Relaxed structures from a DFT study of AlH2(dmap) adsorbed on Cu(111)

They can include metastable forms and reference structures, such as a clean host or a free molecule. Learned potentials proposed many of the starting structures, and made any amorphous part.

A slab (AlC5Cu64H14NO), relaxed in rev-vdW-DF2 with the first 32 atoms held:
86
Lattice="10.2041 0 0 -5.102 8.837 0 0 0 25" pbc="T T F"
Cu 1.276 0.736 6
Cu 3.826 0.736 6
Cu 6.378 0.736 6
Cu 8.929 0.736 6
Cu 0 2.946 6
Cu 2.551 2.946 6
Cu 5.102 2.946 6
Cu 7.653 2.946 6
Cu -1.276 5.155 6
Cu 1.275 5.155 6
Cu 3.826 5.155 6
Cu 6.378 5.155 6
Cu -2.551 7.364 6
Cu 0 7.364 6
Cu 2.551 7.364 6
Cu 5.102 7.364 6
Cu 0 0 8.083
Cu 2.551 0 8.083
Cu 5.102 0 8.083
Cu 7.653 0 8.083
Cu -1.276 2.209 8.083
Cu 1.275 2.209 8.083
Cu 3.826 2.209 8.083
Cu 6.378 2.209 8.083
Cu -2.551 4.418 8.083
Cu 0 4.418 8.083
Cu 2.551 4.418 8.083
Cu 5.102 4.418 8.083
Cu -3.827 6.628 8.083
Cu -1.276 6.628 8.083
Cu 1.276 6.628 8.083
Cu 3.826 6.628 8.083
Cu 5.064 1.491 10.138
Cu 7.618 1.492 10.148
Cu -1.307 3.705 10.145
Cu 6.342 3.706 10.136
Cu -2.585 5.913 10.142
Cu -0.032 5.911 10.141
Cu -3.859 8.119 10.145
Cu -1.312 8.12 10.145
Cu 1.24 8.118 10.147
Cu -0.029 1.494 10.16
Cu 2.513 1.496 10.153
Cu 1.252 3.692 10.162
Cu 3.774 3.714 10.188
Cu 2.531 5.907 10.166
Cu 5.06 5.912 10.156
Cu 3.793 8.115 10.16
Cu 1.217 0.742 12.209
Cu 3.797 0.738 12.2
Cu 6.334 0.764 12.216
Cu 8.877 0.767 12.222
Cu -0.079 2.97 12.21
Cu 5.087 2.953 12.17
Cu 7.61 2.97 12.207
Cu -1.319 5.183 12.211
Cu 1.214 5.189 12.2
Cu 6.361 5.183 12.19
Cu -2.589 7.387 12.211
Cu -0.045 7.388 12.213
Cu 2.491 7.422 12.211
Cu 5.067 7.412 12.21
Cu 2.484 2.926 12.26
Cu 3.807 5.224 12.281
H 2.391 2.555 13.816
H 4.027 5.467 13.862
Al 2.85 4.208 14.31
H 5.831 2.919 14.809
H 5.824 4.627 15.318
H 4.038 1.463 15.403
O 1.737 4.78 15.533
C 5.548 3.608 15.619
N 4.087 3.531 15.845
C 3.726 2.138 16.212
H 2.641 2.049 16.342
H 6.092 3.331 16.539
H 4.158 5.453 16.675
C 3.674 4.491 16.911
C 2.15 4.686 16.877
H 4.236 1.852 17.148
H 2.205 6.823 17.195
H 1.662 3.807 17.352
H 0.655 6.052 17.613
C 1.746 5.933 17.652
H 4.038 4.144 17.895
H 2.056 5.869 18.707

A slab (AlC5Cu64H14NO), relaxed in rev-vdW-DF2 with the first 32 atoms held:
86
Lattice="10.2041 0 0 -5.102 8.837 0 0 0 25" pbc="T T F"
Cu 1.276 0.736 6
Cu 3.826 0.736 6
Cu 6.378 0.736 6
Cu 8.929 0.736 6
Cu 0 2.946 6
Cu 2.551 2.946 6
Cu 5.102 2.946 6
Cu 7.653 2.946 6
Cu -1.276 5.155 6
Cu 1.275 5.155 6
Cu 3.826 5.155 6
Cu 6.378 5.155 6
Cu -2.551 7.364 6
Cu 0 7.364 6
Cu 2.551 7.364 6
Cu 5.102 7.364 6
Cu 0 0 8.083
Cu 2.551 0 8.083
Cu 5.102 0 8.083
Cu 7.653 0 8.083
Cu -1.276 2.209 8.083
Cu 1.275 2.209 8.083
Cu 3.826 2.209 8.083
Cu 6.378 2.209 8.083
Cu -2.551 4.418 8.083
Cu 0 4.418 8.083
Cu 2.551 4.418 8.083
Cu 5.102 4.418 8.083
Cu -3.827 6.628 8.083
Cu -1.276 6.628 8.083
Cu 1.276 6.628 8.083
Cu 3.826 6.628 8.083
Cu 5.067 1.504 10.127
Cu 1.241 3.704 10.143
Cu -2.589 5.908 10.145
Cu -0.036 5.909 10.145
Cu 5.062 5.911 10.128
Cu 3.789 8.121 10.149
Cu -0.037 1.492 10.151
Cu 2.528 1.492 10.156
Cu 7.611 1.508 10.188
Cu -1.321 3.699 10.171
Cu 3.807 3.696 10.155
Cu 6.358 3.676 10.168
Cu 2.521 5.906 10.153
Cu -3.86 8.114 10.155
Cu -1.307 8.128 10.157
Cu 1.235 8.121 10.151
Cu 6.309 0.737 12.21
Cu 8.896 0.736 12.209
Cu 1.239 0.755 12.22
Cu 3.764 0.753 12.239
Cu -0.008 2.967 12.207
Cu 2.489 2.984 12.208
Cu -1.319 5.207 12.206
Cu 1.232 5.184 12.217
Cu 3.778 5.183 12.243
Cu 6.301 5.197 12.164
Cu -2.605 7.39 12.214
Cu -0.051 7.368 12.211
Cu 2.506 7.386 12.214
Cu 5.053 7.39 12.216
Cu 5.037 3.002 12.286
Cu 7.683 2.962 12.328
H 5.02 1.512 13.133
H 7.903 2.885 13.956
Al 6.402 3.816 14.244
H 5.57 0.683 15.035
H 3.772 2.238 15.154
O 6.603 5.119 15.399
H 7.185 1.101 15.666
C 6.106 1.201 15.84
N 5.735 2.636 15.842
H 3.969 3.823 15.942
C 4.261 2.766 15.983
H 5.839 0.742 16.807
C 6.365 4.849 16.76
H 3.937 2.33 16.945
H 7.491 3.018 16.923
C 6.435 3.331 16.964
H 5.351 5.21 17.038
H -1.803 5.24 17.372
H -2.888 6.65 17.462
C -2.821 5.567 17.636
H 6.007 3.008 17.931
H -2.998 5.369 18.705

A slab (AlC5Cu64H14NO), relaxed in rev-vdW-DF2 with the first 32 atoms held:
86
Lattice="10.2041 0 0 -5.102 8.837 0 0 0 25" pbc="T T F"
Cu 1.276 0.736 6
Cu 3.826 0.736 6
Cu 6.378 0.736 6
Cu 8.929 0.736 6
Cu 0 2.946 6
Cu 2.551 2.946 6
Cu 5.102 2.946 6
Cu 7.653 2.946 6
Cu -1.276 5.155 6
Cu 1.275 5.155 6
Cu 3.826 5.155 6
Cu 6.378 5.155 6
Cu -2.551 7.364 6
Cu 0 7.364 6
Cu 2.551 7.364 6
Cu 5.102 7.364 6
Cu 0 0 8.083
Cu 2.551 0 8.083
Cu 5.102 0 8.083
Cu 7.653 0 8.083
Cu -1.276 2.209 8.083
Cu 1.275 2.209 8.083
Cu 3.826 2.209 8.083
Cu 6.378 2.209 8.083
Cu -2.551 4.418 8.083
Cu 0 4.418 8.083
Cu 2.551 4.418 8.083
Cu 5.102 4.418 8.083
Cu -3.827 6.628 8.083
Cu -1.276 6.628 8.083
Cu 1.276 6.628 8.083
Cu 3.826 6.628 8.083
Cu 2.519 1.491 10.146
Cu 5.066 1.492 10.144
Cu 7.618 1.49 10.147
Cu -1.31 3.701 10.148
Cu 6.339 3.7 10.138
Cu -2.586 5.915 10.136
Cu -0.032 5.914 10.145
Cu -1.31 8.122 10.142
Cu 1.244 8.12 10.141
Cu -0.033 1.487 10.16
Cu 1.247 3.703 10.16
Cu 3.789 3.704 10.151
Cu 2.527 5.902 10.161
Cu 5.049 5.923 10.187
Cu -3.87 8.121 10.158
Cu 3.807 8.116 10.168
Cu 1.24 0.784 12.21
Cu 3.788 0.759 12.211
Cu 6.333 0.759 12.214
Cu 8.869 0.794 12.212
Cu 5.073 2.946 12.199
Cu -0.052 2.975 12.222
Cu 2.492 2.951 12.209
Cu 7.609 2.973 12.216
Cu -1.319 5.179 12.206
Cu 1.196 5.179 12.21
Cu 6.361 5.162 12.169
Cu -2.568 7.392 12.191
Cu -0.044 7.392 12.211
Cu 2.49 7.398 12.201
Cu 3.759 5.135 12.256
Cu 5.082 7.431 12.286
H 3.645 4.755 13.806
H 5.301 7.668 13.87
Al 4.138 6.397 14.313
H 7.14 5.14 14.781
H 5.368 3.633 15.307
H -3.106 6.831 15.343
O 3.031 6.953 15.548
C 6.841 5.798 15.611
N 5.38 5.684 15.828
C 5.047 4.271 16.142
H 3.964 4.157 16.272
H -2.817 5.501 16.523
H 5.426 7.57 16.742
C 4.949 6.594 16.931
C 3.425 6.779 16.89
H 5.566 3.959 17.065
H 8.56 0.055 17.34
H 2.938 5.869 17.305
C 2.999 7.973 17.734
H 1.908 8.086 17.684
H 5.307 6.207 17.903
H 3.292 7.846 18.788

A slab (AlC5Cu64H14NO), relaxed in rev-vdW-DF2 with the first 32 atoms held:
86
Lattice="10.2041 0 0 -5.102 8.837 0 0 0 25" pbc="T T F"
Cu 1.276 0.736 6
Cu 3.826 0.736 6
Cu 6.378 0.736 6
Cu 8.929 0.736 6
Cu 0 2.946 6
Cu 2.551 2.946 6
Cu 5.102 2.946 6
Cu 7.653 2.946 6
Cu -1.276 5.155 6
Cu 1.275 5.155 6
Cu 3.826 5.155 6
Cu 6.378 5.155 6
Cu -2.551 7.364 6
Cu 0 7.364 6
Cu 2.551 7.364 6
Cu 5.102 7.364 6
Cu 0 0 8.083
Cu 2.551 0 8.083
Cu 5.102 0 8.083
Cu 7.653 0 8.083
Cu -1.276 2.209 8.083
Cu 1.275 2.209 8.083
Cu 3.826 2.209 8.083
Cu 6.378 2.209 8.083
Cu -2.551 4.418 8.083
Cu 0 4.418 8.083
Cu 2.551 4.418 8.083
Cu 5.102 4.418 8.083
Cu -3.827 6.628 8.083
Cu -1.276 6.628 8.083
Cu 1.276 6.628 8.083
Cu 3.826 6.628 8.083
Cu -0.038 1.493 10.144
Cu 1.238 3.705 10.144
Cu 3.792 3.703 10.144
Cu 2.513 5.913 10.142
Cu 5.065 5.913 10.134
Cu -3.862 8.12 10.146
Cu 1.243 8.12 10.146
Cu 3.79 8.123 10.144
Cu 2.515 1.493 10.152
Cu 5.073 1.492 10.155
Cu 7.617 1.497 10.159
Cu -1.33 3.713 10.192
Cu 6.356 3.692 10.162
Cu -2.57 5.907 10.158
Cu -0.036 5.913 10.153
Cu -1.308 8.115 10.157
Cu 6.317 0.744 12.21
Cu 8.9 0.735 12.205
Cu 1.232 0.763 12.218
Cu 3.773 0.767 12.221
Cu -0.027 2.96 12.197
Cu 2.506 2.97 12.217
Cu 5.027 2.966 12.199
Cu 1.265 5.18 12.202
Cu 3.783 5.183 12.203
Cu 6.309 5.2 12.17
Cu -2.609 7.418 12.208
Cu -0.035 7.414 12.209
Cu 2.511 7.388 12.21
Cu 5.057 7.389 12.212
Cu 7.579 2.933 12.283
Cu -1.298 5.227 12.261
H -1.138 5.573 13.817
H 7.355 2.698 13.864
Al -1.636 3.928 14.306
H 5.647 5.348 14.81
H 5.568 3.635 15.298
H -2.698 6.709 15.434
O -0.543 3.32 15.529
C 5.893 4.636 15.613
N 7.355 4.639 15.843
C -2.421 6.007 16.231
H -1.332 6.039 16.363
H 5.359 4.929 16.534
H 7.196 2.708 16.639
C -0.969 3.389 16.871
C 7.719 3.645 16.895
H 9.09 1.248 17.12
H -2.917 6.303 17.172
H -0.452 4.233 17.379
H 0.46 1.941 17.582
C -0.626 2.103 17.611
H 7.362 3.989 17.883
H -0.948 2.146 18.663

A slab (AlC5Cu64H14NO), relaxed in rev-vdW-DF2 with the first 32 atoms held:
86
Lattice="10.2041 0 0 -5.102 8.837 0 0 0 25" pbc="T T F"
Cu 1.276 0.736 6
Cu 3.826 0.736 6
Cu 6.378 0.736 6
Cu 8.929 0.736 6
Cu 0 2.946 6
Cu 2.551 2.946 6
Cu 5.102 2.946 6
Cu 7.653 2.946 6
Cu -1.276 5.155 6
Cu 1.275 5.155 6
Cu 3.826 5.155 6
Cu 6.378 5.155 6
Cu -2.551 7.364 6
Cu 0 7.364 6
Cu 2.551 7.364 6
Cu 5.102 7.364 6
Cu 0 0 8.083
Cu 2.551 0 8.083
Cu 5.102 0 8.083
Cu 7.653 0 8.083
Cu -1.276 2.209 8.083
Cu 1.275 2.209 8.083
Cu 3.826 2.209 8.083
Cu 6.378 2.209 8.083
Cu -2.551 4.418 8.083
Cu 0 4.418 8.083
Cu 2.551 4.418 8.083
Cu 5.102 4.418 8.083
Cu -3.827 6.628 8.083
Cu -1.276 6.628 8.083
Cu 1.276 6.628 8.083
Cu 3.826 6.628 8.083
Cu -0.04 1.491 10.141
Cu 5.067 1.49 10.145
Cu 7.616 1.491 10.14
Cu 3.791 3.706 10.149
Cu 6.345 3.699 10.137
Cu 2.513 5.915 10.145
Cu 5.067 5.917 10.137
Cu 1.24 8.123 10.142
Cu 3.788 8.123 10.142
Cu 2.515 1.488 10.154
Cu -1.313 3.713 10.156
Cu 1.237 3.704 10.153
Cu -2.572 5.921 10.19
Cu -0.048 5.903 10.163
Cu -3.856 8.117 10.152
Cu -1.325 8.118 10.159
Cu 1.216 0.789 12.206
Cu 3.794 0.793 12.203
Cu 6.33 0.763 12.214
Cu 8.873 0.759 12.208
Cu 7.591 2.95 12.187
Cu -0.037 2.951 12.206
Cu 2.512 2.977 12.219
Cu 5.053 2.972 12.208
Cu 1.26 5.182 12.205
Cu 3.779 5.181 12.215
Cu 6.297 5.167 12.17
Cu -0.032 7.399 12.193
Cu 2.501 7.393 12.215
Cu 5.025 7.385 12.197
Cu -1.299 5.14 12.286
Cu -2.627 7.436 12.262
H -2.866 7.724 13.819
H -1.235 4.83 13.871
Al -1.68 6.491 14.314
H 5.871 4.619 14.802
H 7.329 3.741 15.331
H 5.55 6.91 15.382
O -0.619 7.146 15.54
C 6.599 4.507 15.621
N -2.916 5.798 15.846
C -3.923 6.83 16.198
H -3.438 7.805 16.328
H 6.069 4.191 16.536
H -1.318 4.745 16.699
C -1.891 5.66 16.922
C -0.932 6.861 16.884
H 5.763 6.547 17.13
H 0.861 5.709 17.242
H -1.436 7.741 17.341
H 1.002 7.439 17.636
C 0.334 6.57 17.68
H -2.384 5.539 17.904
H 0.105 6.354 18.735
